Relaxed structures from a DFT study of interstitial H in amorphous InGaZnO4 of low density (5.24 g/cm³)

They can include metastable forms and reference structures, such as a clean host or a free molecule. Learned potentials proposed many of the starting structures, and made any amorphous part.

A periodic cell (Ga24HIn24O96Zn24, charge +1), relaxed in r2SCAN:
169
Lattice="13.4749 0 0 0 13.4749 0 0 0 13.4749" pbc="T T T"
O 8.333 3.666 0.038
In 7.109 5.482 0.153
O 9.428 12.237 0.178
O 2.835 5.512 0.313
O 5.549 7.233 0.42
O 10.858 1.367 0.478
Zn 12.076 5.9 0.53
O 1.334 8.844 0.53
O 13.367 0.14 0.753
Zn 10.484 8.811 0.912
O 11.649 4.023 0.99
O 2.855 0.467 1.093
In 1.425 6.892 1.138
O 10.736 6.972 1.324
O 8.741 9.473 1.384
Zn 0.292 10.157 1.418
In 9.637 2.862 1.471
O 1.468 3.735 1.762
Ga 1.283 13.119 1.799
Zn 8.834 12.858 1.907
Zn 11.851 0.655 1.961
O 7.702 5.944 2.033
O 12.053 9.486 1.964
Zn 5.068 6.924 2.23
O 13.231 6.246 2.272
O 1.45 11.376 2.28
O 7.21 11.723 2.329
O 8.835 1.168 2.387
O 5.207 4.966 2.435
Zn 9.54 5.921 2.461
In 13.095 3.972 2.613
O 2.938 6.819 2.564
In 3.225 4.478 2.722
Ga 3.369 0.941 2.89
Ga 8.328 10.325 2.912
O 9.535 4.015 3.176
O 12.118 2.081 3.301
In 11.849 7.612 3.307
O 12.449 12.767 3.274
O 1.716 0.299 3.488
In 7.003 4.672 3.531
In 11.678 10.891 3.544
O 9.634 11.601 3.463
O 4.889 0.189 3.619
O 3.624 2.595 3.563
Ga 6.154 12.359 3.665
Zn 8.159 1.552 4.115
O 10.206 6.633 4.085
O 5.001 7.488 4.123
O 6.753 2.792 4.173
Ga 3.184 7.102 4.357
O 10.956 9.238 4.435
O 5.468 10.815 4.406
In 1.356 11.805 4.387
O 8.009 9.358 4.461
O 0.076 10.163 4.529
Zn 5.116 2.052 4.673
In 10.868 3.341 4.741
O 12.933 4.266 4.655
O 2.84 5.309 4.75
In 12.578 0.601 4.905
O 7.436 13.143 4.935
O 7.688 5.702 5.226
O 12.899 7.285 5.218
In 6.142 8.786 5.2
Zn 9.122 12.134 5.338
O 9.518 1.934 5.379
O 2.247 8.261 5.367
Ga 0.46 8.739 5.599
Ga 9.555 9.205 5.559
Ga 9.445 6.155 5.733
Ga 12.508 5.629 5.889
Ga 4.519 11.179 5.921
O 2.827 11.763 5.863
O 10.868 12.979 5.934
O 0.387 12.858 5.995
O 10.79 4.954 6.136
O 12.139 2.055 6.296
Zn 0.246 3.12 6.42
Ga 3.113 4.537 6.364
O 5.412 1.412 6.537
H 11.268 12.274 6.463
Ga 6.712 0.124 6.62
O 4.937 4.301 6.565
O 9.686 7.779 6.631
O 4.608 9.47 6.589
O 2.208 2.925 6.705
O 9.468 10.691 6.672
In 6.655 5.551 7.048
O 6.744 7.801 7.037
O 5.746 12.065 7.005
In 10.132 1.226 7.164
O 13.444 4.857 7.246
Zn 2.815 8.777 7.161
O 0.875 9.247 7.361
In 1.802 12.634 7.499
O 8.192 0.319 7.665
Ga 5.543 2.874 7.652
O 7.231 3.472 7.783
O 2.632 5.582 7.839
O 8.682 5.725 7.842
Zn 8.503 7.635 8.149
Zn 5.504 8.664 8.22
Ga 2.595 2.395 8.468
O 10.136 2.878 8.543
Zn 9.912 10.517 8.532
Ga 8.748 4.081 8.655
Ga 1.017 5.086 8.714
O 3.487 11.692 8.734
O 3.629 8.271 8.822
Ga 5.303 11.795 8.782
O 2.2 0.669 8.87
O 5.922 5.954 9.018
O 10.393 0.186 9.089
O 4.327 2.803 9.056
In 0.092 9.822 9.105
O 0.627 11.867 9.207
In 3.928 6.277 9.315
O 1.397 3.412 9.434
O 5.942 10.152 9.39
O 11.64 10.609 9.479
Ga 8.357 13.248 9.457
O 8.766 8.806 9.627
Zn 12.271 12.794 9.553
O 6.388 12.989 9.629
O 12.694 1.241 9.684
O 0.345 6.425 9.683
Ga 11.002 1.881 9.826
O 8.774 11.482 9.795
Ga 7.571 10.175 10.207
O 8.322 4.354 10.408
In 2.502 12.46 10.417
Zn 0.604 2.085 10.63
Zn 6.969 5.768 10.626
Zn 3.701 9.123 10.615
O 3.28 5.173 10.916
Zn 5.712 0.503 11.066
O 8.407 0.64 11.137
O 13.44 8.926 11.051
In 4.557 3.5 11.16
O 5.032 7.869 11.17
Ga 0.675 7.009 11.31
O 2.579 10.517 11.286
O 6.133 2.244 11.524
O 10.486 2.295 11.533
Zn 9.084 8.169 11.509
In 11.823 10.37 11.619
O 11.813 12.597 11.636
In 8.168 2.74 11.654
O 2.3 7.805 11.722
O 4.013 13.35 11.653
O 1.354 0.186 11.809
O 7.454 9.812 12.003
O 5.749 5.026 12.104
O 7.852 6.858 12.059
O 0.113 2.969 12.241
Ga 1.431 9.51 12.296
In 10.077 0.205 12.355
O 3.068 2.634 12.399
In 4.078 6.493 12.46
Zn 6.397 8.291 12.509
O 10.336 9.285 12.453
Ga 13.403 12.798 12.611
Ga 2.937 0.855 12.761
O 0.074 10.94 12.844
Zn 11.858 2.795 12.925
O 0.176 6.109 12.859
In 1.601 4.02 13.099
Zn 8.6 10.607 13.286

A periodic cell (Ga24HIn24O96Zn24, charge +1), relaxed in HSE06:
169
Lattice="13.4749 0 0 0 13.4749 0 0 0 13.4749" pbc="T T T"
O 8.369 3.657 0.012
In 7.145 5.476 0.129
O 9.374 12.267 0.151
O 2.777 5.54 0.259
O 5.542 7.206 0.41
O 10.886 1.362 0.484
Zn 12.029 5.914 0.523
O 1.381 8.838 0.513
O 13.403 0.083 0.77
Zn 10.486 8.817 0.91
O 11.677 4.024 0.96
O 2.875 0.433 1.103
In 1.375 6.883 1.115
O 10.698 6.977 1.344
O 8.744 9.49 1.379
Zn 0.316 10.124 1.407
In 9.647 2.85 1.456
O 1.461 3.756 1.801
Ga 1.319 13.065 1.811
Zn 8.798 12.872 1.893
Zn 11.915 0.667 1.964
O 7.694 5.823 2.027
O 12.069 9.48 1.969
Zn 4.965 6.938 2.194
O 13.197 6.25 2.272
O 1.448 11.335 2.325
O 7.199 11.718 2.338
O 8.799 1.187 2.359
O 5.113 5 2.502
Zn 9.527 5.879 2.485
In 13.062 3.99 2.604
O 2.866 6.8 2.568
In 3.168 4.468 2.822
Ga 3.377 0.926 2.896
Ga 8.332 10.329 2.909
O 9.703 3.988 3.146
O 12.178 2.069 3.313
In 11.808 7.602 3.301
O 12.445 12.756 3.3
O 9.638 11.604 3.445
O 1.744 0.26 3.488
In 11.681 10.884 3.534
O 4.908 0.195 3.607
O 3.617 2.575 3.577
In 6.875 4.721 3.567
Ga 6.161 12.36 3.677
Zn 8.178 1.603 4.099
O 6.75 2.82 4.143
O 10.153 6.665 4.086
O 4.954 7.546 4.087
Ga 3.152 7.129 4.344
O 10.924 9.241 4.392
O 5.457 10.833 4.425
In 1.345 11.801 4.418
O 7.986 9.372 4.457
O 12.95 4.279 4.645
O 0.038 10.198 4.598
Zn 5.139 2.026 4.656
In 10.911 3.324 4.755
O 2.837 5.341 4.794
In 12.579 0.591 4.915
O 7.439 13.148 4.94
O 7.671 5.684 5.235
O 12.871 7.296 5.206
In 6.117 8.799 5.181
Zn 9.133 12.135 5.315
O 9.53 1.947 5.379
O 2.216 8.271 5.363
Ga 9.544 9.198 5.536
Ga 0.432 8.742 5.612
Ga 9.436 6.15 5.729
Ga 12.509 5.638 5.877
Ga 4.511 11.188 5.94
O 2.818 11.764 5.887
O 10.864 12.993 5.945
O 0.414 12.898 6.006
O 10.796 4.962 6.109
O 12.151 2.059 6.283
Zn 0.257 3.138 6.399
Ga 3.114 4.563 6.402
O 5.441 1.432 6.534
H 11.245 12.28 6.467
Ga 6.721 0.128 6.621
O 4.936 4.336 6.599
O 9.678 7.781 6.614
O 4.595 9.473 6.579
O 9.493 10.686 6.645
O 2.224 2.946 6.718
O 6.735 7.806 7.003
O 5.732 12.088 7.014
In 6.666 5.563 7.064
In 10.12 1.233 7.16
O 13.459 4.875 7.225
Zn 2.802 8.762 7.161
O 0.851 9.192 7.384
In 1.816 12.664 7.509
O 8.188 0.335 7.677
Ga 5.546 2.887 7.651
O 7.224 3.498 7.799
O 8.693 5.727 7.835
O 2.625 5.6 7.871
Zn 8.503 7.644 8.127
Zn 5.505 8.672 8.201
Ga 2.608 2.405 8.475
O 10.134 2.876 8.538
Zn 9.92 10.524 8.512
Ga 8.757 4.087 8.65
Ga 1 5.098 8.714
O 3.505 11.718 8.748
O 3.645 8.247 8.807
Ga 5.319 11.801 8.793
O 2.216 0.681 8.874
O 5.949 6.003 9.019
O 10.405 0.194 9.069
O 4.34 2.805 9.059
In 0.08 9.852 9.088
O 0.64 11.874 9.19
In 3.956 6.266 9.317
O 1.404 3.426 9.422
O 5.968 10.155 9.364
O 11.645 10.629 9.476
Ga 8.366 13.248 9.46
O 8.77 8.802 9.617
Zn 12.28 12.807 9.56
O 12.69 1.252 9.703
O 0.258 6.365 9.714
O 6.408 12.977 9.654
Ga 10.995 1.877 9.819
O 8.777 11.481 9.769
Ga 7.584 10.173 10.194
O 8.332 4.338 10.403
In 2.516 12.447 10.424
Zn 0.582 2.142 10.616
Zn 6.98 5.751 10.632
Zn 3.667 9.088 10.603
O 3.344 5.147 10.901
O 13.432 8.947 11.014
Zn 5.733 0.473 11.104
O 8.454 0.651 11.128
In 4.584 3.476 11.176
O 5.01 7.857 11.185
Ga 0.626 7.018 11.3
O 2.577 10.509 11.281
O 6.157 2.227 11.521
O 10.51 2.29 11.531
Zn 9.089 8.177 11.499
In 8.183 2.731 11.647
In 11.829 10.364 11.606
O 2.269 7.792 11.668
O 11.824 12.588 11.651
O 4.03 13.319 11.667
O 1.383 0.137 11.833
O 7.462 9.799 11.985
O 5.77 5.006 12.115
O 7.861 6.857 12.064
O 0.161 2.959 12.273
Ga 1.429 9.494 12.276
In 10.102 0.212 12.366
O 3.117 2.599 12.436
In 4.078 6.47 12.449
O 10.351 9.289 12.446
Zn 6.388 8.28 12.499
Ga 13.421 12.767 12.619
Ga 2.955 0.815 12.772
O 0.068 10.912 12.838
Zn 11.875 2.806 12.909
O 0.103 6.204 12.865
In 1.656 3.948 13.159
Zn 8.581 10.615 13.284

A periodic cell (Ga24HIn24O96Zn24, charge +1), relaxed in r2SCAN:
169
Lattice="13.4749 0 0 0 13.4749 0 0 0 13.4749" pbc="T T T"
O 8.315 3.642 0.127
In 7.083 5.474 0.179
O 9.413 12.233 0.242
O 2.875 5.442 0.307
Zn 12.137 5.766 0.419
O 5.537 7.24 0.406
O 10.832 1.334 0.49
O 1.083 8.806 0.54
O 13.334 0.177 0.762
Zn 10.427 8.759 0.939
O 2.874 0.488 1.035
O 11.7 3.942 0.955
In 1.485 6.872 1.036
O 10.85 6.92 1.209
O 8.708 9.447 1.416
In 9.704 2.888 1.534
Zn 0.207 10.165 1.519
O 1.503 3.645 1.707
Ga 1.298 13.168 1.748
Zn 11.8 0.623 2.016
O 7.736 6.02 2.023
Zn 8.889 12.888 1.975
O 13.336 6.104 2.162
Zn 5.075 6.989 2.218
O 11.95 9.415 2.178
O 1.423 11.416 2.219
O 5.245 5.026 2.379
Zn 9.575 6.044 2.423
O 7.273 11.763 2.385
O 2.956 6.886 2.509
O 9.106 1.152 2.583
In 13.139 3.826 2.587
In 3.259 4.49 2.624
Ga 3.415 0.968 2.826
Ga 8.331 10.315 2.944
In 12.04 7.446 3.105
O 9.685 4.185 3.161
O 12.066 2.073 3.329
O 12.447 12.745 3.32
O 1.775 0.33 3.427
O 3.694 2.627 3.474
In 7.017 4.752 3.516
O 4.924 0.214 3.577
O 9.674 11.484 3.564
In 11.694 10.87 3.699
Ga 6.186 12.393 3.704
O 10.146 7.21 3.904
O 6.798 2.814 3.961
O 5.01 7.533 4.106
Zn 8.222 1.606 4.213
Ga 3.193 7.117 4.314
In 1.347 11.89 4.334
O 0.17 10.135 4.373
O 5.505 10.838 4.435
O 8.047 9.368 4.513
Zn 5.189 2.084 4.586
O 13.01 4.301 4.605
O 2.871 5.315 4.665
In 10.898 3.374 4.786
In 12.374 0.506 5.032
O 7.433 13.21 4.969
O 12.895 7.371 5.085
O 7.753 5.818 5.178
In 6.144 8.802 5.232
O 2.254 8.221 5.384
Zn 9.137 12.247 5.427
Ga 9.497 6.414 5.489
O 9.374 2.25 5.565
Ga 0.492 8.793 5.556
O 11.184 10.042 5.589
Ga 12.596 5.698 5.799
Ga 9.382 9.436 5.827
O 2.799 11.741 5.836
O 10.818 5.212 5.875
Ga 4.501 11.192 5.922
O 0.397 12.874 5.963
O 10.76 13.042 6.022
H 11.223 10.856 6.128
O 12.135 2.147 6.266
Zn 0.287 3.154 6.313
Ga 3.169 4.565 6.29
O 5.436 1.498 6.465
O 4.999 4.384 6.502
O 2.242 2.966 6.64
O 9.659 7.867 6.628
O 4.605 9.486 6.605
Ga 6.68 0.163 6.655
O 8.962 10.836 6.93
O 5.657 12.143 7.021
In 6.757 5.601 7.052
O 6.762 7.832 7.058
In 10.07 1.205 7.177
O 13.448 4.907 7.182
Zn 2.809 8.778 7.17
O 0.855 9.278 7.325
In 1.778 12.627 7.482
Ga 5.557 2.945 7.599
O 8.105 0.406 7.753
O 7.241 3.533 7.774
O 2.665 5.607 7.764
O 8.711 5.758 7.965
Zn 8.559 7.638 8.22
Zn 5.505 8.677 8.247
Ga 2.599 2.408 8.402
O 10.147 2.893 8.546
Ga 1.048 5.122 8.634
Zn 9.846 10.687 8.62
Ga 8.755 4.082 8.696
O 3.443 11.672 8.737
O 2.181 0.692 8.833
O 3.609 8.285 8.839
Ga 5.262 11.803 8.797
O 4.325 2.852 8.992
O 5.939 5.974 9.018
In 0.051 9.827 9.079
O 10.306 0.193 9.175
O 0.595 11.866 9.191
In 3.944 6.278 9.268
O 1.391 3.441 9.352
O 5.931 10.172 9.4
O 11.602 10.637 9.476
Zn 12.216 12.795 9.535
Ga 8.304 13.281 9.525
O 12.653 1.229 9.648
O 0.456 6.509 9.598
O 8.742 8.843 9.678
O 6.348 12.977 9.665
Ga 10.965 1.879 9.838
O 8.754 11.54 9.99
Ga 7.539 10.206 10.254
In 2.451 12.436 10.41
Zn 0.577 2.113 10.527
O 8.299 4.312 10.452
Zn 6.984 5.761 10.626
Zn 3.634 9.107 10.655
O 3.277 5.196 10.88
O 13.407 8.929 11.03
Zn 5.699 0.499 11.106
In 4.545 3.509 11.11
O 8.315 0.642 11.233
O 5.004 7.881 11.169
Ga 0.703 7.013 11.264
O 2.508 10.506 11.32
O 10.452 2.267 11.549
Zn 9.056 8.185 11.538
O 6.087 2.249 11.557
In 11.771 10.381 11.614
O 11.773 12.598 11.642
O 3.983 13.327 11.618
In 8.13 2.733 11.731
O 1.319 0.143 11.811
O 2.273 7.82 11.833
O 7.422 9.823 12.05
O 5.746 5.016 12.103
O 7.84 6.852 12.076
O 0.098 2.938 12.172
O 3.03 2.624 12.3
Ga 1.332 9.532 12.334
In 10.029 0.183 12.367
In 4.095 6.467 12.443
Zn 6.378 8.291 12.501
O 10.315 9.291 12.499
Ga 13.353 12.803 12.63
Ga 2.91 0.853 12.702
O 0.232 6.02 12.767
Zn 11.873 2.686 12.906
O 13.461 10.938 12.888
In 1.584 3.986 13.053
Zn 8.568 10.618 13.328

A periodic cell (Ga24HIn24O96Zn24, charge +1), relaxed in HSE06:
169
Lattice="13.4749 0 0 0 13.4749 0 0 0 13.4749" pbc="T T T"
O 8.355 3.642 0.096
In 7.134 5.475 0.147
O 9.361 12.266 0.214
O 2.84 5.472 0.266
Zn 12.098 5.785 0.407
O 5.547 7.211 0.402
O 10.862 1.328 0.498
O 1.135 8.797 0.523
O 13.374 0.119 0.775
O 11.719 3.945 0.918
Zn 10.429 8.768 0.936
O 2.893 0.461 1.045
In 1.446 6.856 1.026
O 10.812 6.925 1.217
O 8.714 9.47 1.413
In 9.719 2.887 1.515
Zn 0.235 10.13 1.511
O 1.484 3.692 1.735
Ga 1.337 13.112 1.757
Zn 8.821 12.926 1.935
Zn 11.873 0.634 2.013
O 7.728 5.904 2.023
O 13.298 6.12 2.158
Zn 4.986 6.995 2.188
O 11.967 9.407 2.193
O 1.431 11.375 2.259
Zn 9.562 6.007 2.444
O 7.257 11.765 2.393
O 9.011 1.194 2.526
O 5.148 5.052 2.458
O 2.893 6.871 2.519
In 13.096 3.849 2.574
In 3.199 4.479 2.713
Ga 3.422 0.953 2.829
Ga 8.332 10.331 2.939
O 9.844 4.164 3.129
In 12.006 7.441 3.106
O 12.106 2.067 3.33
O 12.448 12.739 3.347
O 1.8 0.29 3.427
O 3.674 2.608 3.488
O 4.942 0.224 3.566
In 6.894 4.793 3.553
O 9.678 11.48 3.558
In 11.696 10.873 3.689
Ga 6.188 12.397 3.721
O 10.126 7.194 3.907
O 6.78 2.86 4.003
O 4.971 7.58 4.079
Zn 8.216 1.655 4.195
Ga 3.169 7.136 4.31
O 0.151 10.165 4.431
In 1.346 11.887 4.366
O 8.015 9.376 4.497
O 5.49 10.859 4.454
Zn 5.186 2.066 4.587
O 13.018 4.315 4.589
O 2.864 5.34 4.707
In 10.931 3.363 4.793
In 12.379 0.499 5.048
O 7.433 13.219 4.975
O 12.883 7.373 5.07
O 7.745 5.797 5.183
In 6.113 8.817 5.215
O 2.232 8.226 5.387
Zn 9.152 12.248 5.408
O 9.404 2.236 5.541
Ga 9.491 6.395 5.489
O 11.155 10.008 5.541
Ga 0.473 8.79 5.566
Ga 12.592 5.702 5.784
Ga 9.355 9.421 5.799
O 10.822 5.206 5.87
Ga 4.494 11.204 5.946
O 2.797 11.758 5.862
O 0.422 12.909 5.976
O 10.761 13.059 6.028
H 11.206 10.792 6.109
O 12.158 2.152 6.249
Zn 0.305 3.17 6.29
Ga 3.17 4.591 6.327
O 5.449 1.51 6.477
O 4.996 4.418 6.54
O 9.644 7.861 6.607
O 4.59 9.492 6.6
Ga 6.684 0.168 6.657
O 2.262 2.985 6.653
O 8.985 10.828 6.903
O 6.753 7.838 7.019
O 5.654 12.159 7.032
In 6.767 5.614 7.063
In 10.051 1.204 7.169
O 13.469 4.924 7.153
Zn 2.798 8.76 7.176
O 0.831 9.228 7.347
In 1.792 12.663 7.494
Ga 5.559 2.958 7.602
O 8.1 0.418 7.764
O 7.236 3.556 7.784
O 2.66 5.629 7.794
O 8.719 5.759 7.966
Zn 8.568 7.643 8.204
Zn 5.509 8.682 8.229
Ga 2.615 2.421 8.41
O 10.139 2.883 8.537
Ga 1.03 5.137 8.627
Zn 9.856 10.712 8.602
Ga 8.762 4.085 8.689
O 2.196 0.708 8.836
O 3.628 8.259 8.831
O 3.461 11.703 8.752
Ga 5.278 11.81 8.809
O 4.338 2.861 9.002
O 5.966 6.029 9.017
In 0.043 9.854 9.065
O 10.312 0.194 9.158
O 0.612 11.872 9.178
O 1.4 3.462 9.337
In 3.972 6.264 9.27
O 5.953 10.175 9.379
O 11.61 10.654 9.474
Zn 12.23 12.807 9.542
Ga 8.31 13.283 9.53
O 0.359 6.454 9.622
O 12.648 1.242 9.659
O 8.742 8.833 9.675
O 6.363 12.972 9.688
Ga 10.954 1.872 9.827
O 8.752 11.538 9.966
Ga 7.55 10.2 10.242
O 8.306 4.295 10.445
In 2.467 12.424 10.422
Zn 0.546 2.183 10.501
Zn 6.996 5.747 10.627
Zn 3.61 9.075 10.646
O 3.336 5.174 10.87
O 13.398 8.946 10.999
Zn 5.713 0.474 11.141
In 4.565 3.486 11.136
O 8.357 0.653 11.228
O 4.99 7.872 11.193
Ga 0.664 7.012 11.255
O 2.512 10.499 11.318
O 10.475 2.259 11.544
Zn 9.068 8.192 11.529
O 6.106 2.233 11.562
In 11.78 10.375 11.602
O 3.993 13.311 11.633
In 8.138 2.726 11.724
O 11.784 12.589 11.657
O 1.347 0.09 11.838
O 2.248 7.811 11.771
O 7.429 9.813 12.035
O 5.77 4.999 12.112
O 7.856 6.852 12.078
O 0.141 2.929 12.194
O 3.065 2.607 12.344
Ga 1.334 9.514 12.31
In 10.056 0.193 12.376
In 4.108 6.446 12.437
Zn 6.375 8.285 12.499
O 10.332 9.298 12.492
Ga 13.371 12.769 12.637
Ga 2.918 0.829 12.713
O 0.19 6.061 12.769
Zn 11.886 2.697 12.886
O 13.455 10.907 12.884
In 1.615 3.956 13.089
Zn 8.553 10.626 13.325

A periodic cell (Ga24HIn24O96Zn24, charge +1), relaxed in r2SCAN:
169
Lattice="13.4749 0 0 0 13.4749 0 0 0 13.4749" pbc="T T T"
O 8.198 3.541 0.135
O 9.42 12.206 0.175
In 6.857 5.359 0.278
O 2.851 5.525 0.337
Zn 12.062 5.897 0.436
O 5.49 7.263 0.403
O 10.789 1.375 0.467
O 10.468 6.933 0.608
O 1.248 8.821 0.562
O 13.254 0.171 0.76
O 11.614 4.048 0.978
O 2.744 0.546 1.084
Zn 10.597 8.89 1.059
In 1.393 6.873 1.177
O 8.774 9.409 1.41
In 9.607 2.843 1.525
Zn 0.299 10.178 1.481
O 1.425 3.871 1.779
Ga 1.165 13.212 1.84
Zn 8.916 12.829 1.93
Zn 11.699 0.673 2.038
O 7.766 5.983 1.979
O 12.067 9.476 2.138
Zn 9.649 5.961 2.172
O 13.052 6.375 2.213
Zn 5.064 6.997 2.219
O 1.455 11.454 2.235
O 5.301 4.999 2.273
O 7.271 11.736 2.345
O 9.219 1.069 2.615
In 13.034 3.973 2.613
O 2.925 6.832 2.593
In 3.288 4.513 2.657
Ga 3.381 0.959 2.845
Ga 8.346 10.296 2.918
O 9.591 4.129 3.146
O 12.071 2.125 3.324
O 12.524 12.793 3.268
O 9.698 11.523 3.428
O 1.748 0.346 3.503
O 3.708 2.626 3.461
In 7.125 4.677 3.462
In 12.012 7.779 3.528
O 4.898 0.179 3.566
O 10.172 6.923 3.734
In 11.741 10.965 3.73
Ga 6.189 12.374 3.659
O 6.816 2.727 3.831
O 5.044 7.507 4.102
Zn 8.256 1.553 4.206
In 1.438 11.838 4.35
Ga 3.24 7.092 4.387
O 0.245 10.107 4.429
O 5.544 10.811 4.401
O 8.082 9.363 4.495
Zn 5.224 2.048 4.556
O 13.066 4.293 4.656
O 2.948 5.287 4.728
In 10.877 3.339 4.779
O 11.16 9.364 4.801
O 7.45 13.178 4.942
In 12.508 0.533 4.998
O 7.745 5.715 5.172
In 6.223 8.749 5.221
O 13.049 7.303 5.306
Zn 9.212 12.214 5.267
Ga 9.493 6.315 5.376
O 2.35 8.239 5.446
O 9.311 2.288 5.6
Ga 0.592 8.799 5.646
Ga 9.58 9.368 5.69
O 10.791 13.12 5.808
O 10.827 5.158 5.879
Ga 12.612 5.625 5.899
Ga 4.587 11.15 5.904
O 2.868 11.653 5.853
O 0.455 12.826 5.971
O 12.143 2.13 6.258
Zn 0.308 3.116 6.326
Ga 3.179 4.512 6.349
O 5.488 1.452 6.437
O 9.653 7.77 6.513
Ga 6.727 0.112 6.634
O 5.005 4.306 6.553
O 4.725 9.463 6.62
O 2.249 2.908 6.676
O 9.327 10.852 6.73
O 6.792 7.722 7.034
O 5.695 12.109 7.043
In 10.114 1.148 7.103
In 6.771 5.494 7.064
Zn 2.907 8.854 7.207
O 13.428 4.802 7.287
O 0.958 9.369 7.382
In 1.821 12.49 7.489
Ga 5.544 2.853 7.633
O 8.14 0.303 7.787
O 2.666 5.553 7.816
O 7.22 3.44 7.852
O 8.722 5.653 7.963
Zn 8.579 7.547 8.079
Zn 5.579 8.566 8.262
Ga 2.584 2.31 8.429
Zn 10.14 11.418 8.379
O 10.085 2.739 8.563
Ga 8.753 4 8.724
Ga 1.065 5.053 8.707
O 2.24 0.567 8.813
O 3.673 8.261 8.842
O 3.454 11.531 8.781
Ga 5.274 11.657 8.791
O 10.618 13.446 8.929
O 4.314 2.748 9.022
O 5.967 5.953 9.041
In 13.467 9.754 9.095
O 0.596 11.802 9.22
In 3.966 6.256 9.292
O 6.094 10.086 9.333
O 1.451 3.377 9.421
O 11.51 10.378 9.469
Zn 12.477 12.898 9.521
Ga 8.069 13.191 9.549
O 8.785 8.679 9.638
H 9.693 9.027 9.626
O 12.743 1.328 9.686
O 0.4 6.418 9.66
O 6.213 12.922 9.718
Ga 11 1.774 9.798
O 8.776 11.508 9.836
Ga 7.673 10.112 10.268
In 2.461 12.413 10.43
O 8.334 4.29 10.483
Zn 3.652 9.1 10.643
Zn 0.596 2.185 10.685
Zn 6.993 5.717 10.671
O 3.229 5.194 10.888
Zn 5.559 0.504 11.12
O 8.381 0.623 11.13
In 4.481 3.491 11.119
O 13.415 8.893 11.067
O 5.029 7.863 11.152
Ga 0.697 7 11.294
O 2.543 10.502 11.345
O 6.061 2.228 11.518
O 10.479 2.195 11.504
In 11.757 10.343 11.598
O 11.801 12.569 11.586
In 8.106 2.685 11.712
O 3.905 13.321 11.703
O 1.268 0.155 11.802
O 2.29 7.82 11.757
O 7.354 9.884 12.04
O 5.666 4.989 12.092
O 7.774 6.749 12.196
In 10.067 0.16 12.34
O 2.965 2.636 12.334
O 0.066 3.008 12.291
Ga 1.368 9.51 12.334
In 4.043 6.516 12.44
Zn 6.423 8.274 12.474
Zn 9.388 7.543 12.56
O 10.307 9.289 12.552
Ga 13.339 12.769 12.648
Ga 2.812 0.865 12.753
O 0.222 6.074 12.845
Zn 11.808 2.757 12.932
O 13.467 10.909 12.889
In 1.57 4.067 13.112
Zn 8.632 10.533 13.269
